Relaxed structures from a DFT study of Si substituting for Mo at the metastable form of the coincidence interface of tetragonal MoSi2(110) with O-terminated α-quartz SiO2(0001)

They can include metastable forms and reference structures, such as a clean host or a free molecule. Learned potentials proposed many of the starting structures, and made any amorphous part.

A slab (Mo47O84Si129, net moment 3.6 μB), relaxed in r2SCAN with the first 48 atoms held:
260
Lattice="13.5521 0 0 6.7438 11.755 0 0 0 35.91" pbc="T T F"
Si 11.629 4.915 14.984
Si 16.412 6.561 15.229
Si 6.897 3.696 15.343
Si 12.889 10.057 15.307
Si 10.749 0.169 15.443
Si 2.037 1.526 15.464
O 11.441 3.391 15.498
Si 7.869 8.209 15.552
O 16.243 5.187 16.089
O 13.506 8.804 16.125
O 2.252 0.127 16.235
O 16.265 7.817 16.206
O 7.321 2.45 16.288
O 6.627 4.956 16.338
O 11.479 5.898 16.261
O 17.121 10.687 16.451
O 12.354 11.065 16.483
O 11.217 1.247 16.599
O 8.364 7.029 16.608
O 7.086 9.258 16.568
O 1.825 2.641 16.655
Si 11.406 2.902 17.094
Si 16.162 5.183 17.779
Si 13.852 8.949 17.808
Si 11.579 5.293 17.901
Si 15.999 10.393 17.863
Si 7.041 2.45 17.971
Si 7.023 5.032 18.02
Si 9.335 6.453 18.048
Si 6.999 10.368 17.986
Si 11.564 10.442 18.001
Si 2.583 2.683 18.193
Mo 13.804 3.891 18.23
Mo 16.165 7.792 18.203
Mo 9.335 11.605 18.162
Mo 18.325 11.553 18.248
Mo 4.813 3.811 18.348
Mo 9.316 3.824 18.268
Si 13.864 6.447 18.31
Mo 7.016 7.773 18.266
Mo 11.55 7.816 18.341
Mo 13.792 11.643 18.301
Si 9.194 1.23 18.445
Si 4.851 1.255 18.372
Si 4.839 6.353 18.38
Si 9.421 9.106 18.389
Si 18.327 9.046 18.489
Si 13.203 1.589 18.633
O 3.886 2.496 6.498
O 10.238 9.241 6.721
O 4.851 1.262 6.789
O 8.74 5.078 6.783
O 5.331 7.552 6.796
O 12.911 1.066 6.858
O 15.034 11.204 6.993
O 15.059 5.231 7.103
O 7.736 10.996 7.831
Si 4.484 2.3 7.989
O 8.234 6.038 7.98
O 17.543 9.389 7.968
Si 13.52 0.51 8.24
O 15.644 4.261 8.249
Si 9.96 9.831 8.201
Si 9.053 4.676 8.317
Si 5.044 8.121 8.28
O 9.097 11.271 8.273
O 16.186 9.048 8.381
Si 15.354 10.521 8.402
O 5.633 3.256 8.571
Si 14.591 5.44 8.641
O 10.539 4.718 8.892
O 6.377 8.695 8.985
O 9.104 8.713 9.003
O 11.325 10.262 8.962
O 12.276 0.005 9.146
O 14.401 1.547 9.119
O 8.249 3.496 9.057
O 13.103 5.113 9.102
O 3.6 1.771 9.209
O 14.003 10.098 9.2
O 4.311 7.108 9.308
O 16.296 11.524 9.266
O 15.156 6.664 9.517
Si 6.761 3.432 9.707
Si 7.731 8.615 9.849
Si 11.734 4.973 9.938
Si 2.19 1.688 9.991
Si 12.585 10.152 9.962
Si 17.696 11.652 10.05
Si 16.591 6.888 10.261
O 6.507 4.811 10.508
O 7.723 7.208 10.644
O 6.718 2.175 10.711
O 2.066 3.105 10.765
O 11.422 6.33 10.76
O 12.421 8.807 10.843
O 10.795 1.252 10.92
O 11.862 3.716 10.946
O 7.774 9.839 10.917
O 17.889 10.368 11.035
O 12.564 11.434 10.96
O 2.282 0.485 11.079
O 3.321 5.5 11.054
O 16.436 8.125 11.302
Si 7.168 5.939 11.453
Si 6.376 0.978 11.726
Si 11.923 7.546 11.7
Si 11.227 2.506 11.811
Si 2.564 4.262 11.754
Si 8.368 10.995 11.861
Si 17.181 9.345 12.06
O 8.473 5.298 12.174
O 14.735 4.813 12.393
O 7.764 0.603 12.494
O 6.015 6.389 12.494
O 9.907 3.07 12.575
O 13.177 7.02 12.579
O 10.685 8.014 12.656
O 7.105 11.529 12.727
O 5.238 1.485 12.773
O 3.62 3.652 12.808
O 9.532 10.406 12.836
O 12.353 1.986 12.862
O 16.081 10.185 12.915
O 18.324 8.71 13.033
Si 9.236 4.379 13.248
Si 14.057 5.912 13.349
Si 5.429 7.358 13.639
Si 10.252 9.215 13.65
Si 15.216 11.385 13.561
Si 13.137 0.824 13.657
Si 4.446 2.577 13.665
O 10.44 5.234 13.93
O 15.244 6.667 14.124
O 13.087 5.095 14.35
O 8.14 3.957 14.357
O 11.607 9.698 14.395
O 9.471 0.506 14.526
O 4.319 6.571 14.508
O 14.037 10.763 14.459
O 18.806 11.709 14.536
O 14.228 1.552 14.609
O 3.373 1.829 14.621
O 5.532 3.38 14.556
O 6.721 7.721 14.56
O 9.173 8.722 14.778
Mo 1.443 1.856 20.422
Si 8.215 3.173 20.427
Si 12.689 3.278 20.445
Si 10.448 4.475 20.375
Si 14.956 4.501 20.416
Si 14.998 7.122 20.44
Si 12.708 8.434 20.438
Si 8.195 11.011 20.42
Si 12.715 10.994 20.435
Si 17.192 11.009 20.42
Si 3.674 0.536 20.475
Si 8.177 0.525 20.54
Mo 10.475 1.845 20.521
Mo 5.932 1.858 20.544
Si 3.693 3.199 20.489
Si 5.945 4.452 20.455
Mo 3.679 5.808 20.536
Mo 8.198 5.801 20.467
Mo 12.716 5.817 20.485
Si 5.955 7.091 20.501
Si 10.465 7.108 20.464
Si 8.158 8.387 20.462
Si 17.179 8.398 20.547
Mo 5.942 9.704 20.545
Mo 14.971 9.703 20.549
Si 12.713 0.45 20.602
Mo 10.431 9.721 20.557
Si 4.829 1.215 22.727
Si 9.357 1.222 22.74
Si 13.865 1.236 22.745
Si 2.543 2.521 22.715
Mo 4.809 3.826 22.749
Mo 9.333 3.825 22.728
Mo 13.846 3.825 22.714
Si 7.079 5.137 22.708
Si 11.59 5.144 22.706
Si 16.104 5.138 22.736
Si 4.797 6.435 22.728
Si 9.302 6.431 22.687
Si 13.828 6.454 22.693
Mo 11.583 7.749 22.746
Si 9.319 9.057 22.737
Si 13.844 9.07 22.741
Si 7.072 2.516 22.751
Si 11.582 2.522 22.754
Mo 7.057 7.746 22.767
Mo 16.097 7.747 22.778
Si 18.361 9.061 22.753
Si 7.059 10.345 22.774
Si 11.578 10.358 22.77
Si 16.076 10.357 22.75
Mo 9.291 11.682 22.758
Mo 13.828 11.669 22.787
Mo 18.343 11.666 22.779
Si 10.457 7.108 24.929
Si 3.67 0.538 24.985
Si 12.695 0.545 25.018
Mo 1.431 1.879 24.988
Mo 5.936 1.874 25.012
Mo 10.473 1.887 25.029
Si 3.69 3.17 25.039
Si 8.219 3.183 24.994
Si 5.911 4.455 24.985
Si 10.432 4.469 24.958
Si 14.984 4.491 24.961
Mo 3.679 5.775 24.98
Mo 8.19 5.78 24.979
Mo 12.723 5.791 24.969
Si 5.939 7.082 25.029
Si 14.982 7.133 24.988
Si 8.174 8.374 25.039
Si 17.23 8.414 25.016
Mo 5.928 9.698 25.012
Mo 10.428 9.698 24.991
Mo 14.956 9.724 25.038
Si 8.171 11.001 25.042
Si 8.211 0.58 25.055
Si 12.688 3.179 25.057
Si 12.732 8.429 25.075
Si 12.711 11.011 25.074
Si 17.214 11.022 25.084
Si 13.738 1.424 27.11
Si 11.541 5.143 27.1
Si 4.75 1.087 27.214
Si 7.125 2.542 27.201
Mo 9.349 3.892 27.203
Mo 13.86 3.913 27.177
Si 6.998 5.05 27.153
Si 16.147 5.309 27.248
Si 9.386 6.484 27.163
Si 13.896 6.47 27.206
Mo 7.071 7.612 27.245
Mo 11.607 7.738 27.189
Mo 16.084 7.81 27.156
Mo 9.229 11.604 27.207
Mo 18.375 11.721 27.249
Si 2.549 2.347 27.267
Mo 4.796 3.75 27.264
Si 4.761 6.436 27.255
Si 9.367 9.02 27.297
Si 18.364 9.04 27.299
Si 7.032 10.111 27.3
Si 11.502 10.321 27.314
Mo 13.798 11.71 27.261
Si 9.445 1.289 27.36
Si 16.063 10.412 27.369
Mo 13.833 9.1 27.656
Mo 11.622 2.669 27.928
Si 0.37 0.019 28.92
Si 2.522 3.831 29.009
Si 8.179 5.793 29.017
Si 5.862 1.957 29.07
Si 12.786 5.055 29.189
Si 13.131 7.398 29.374
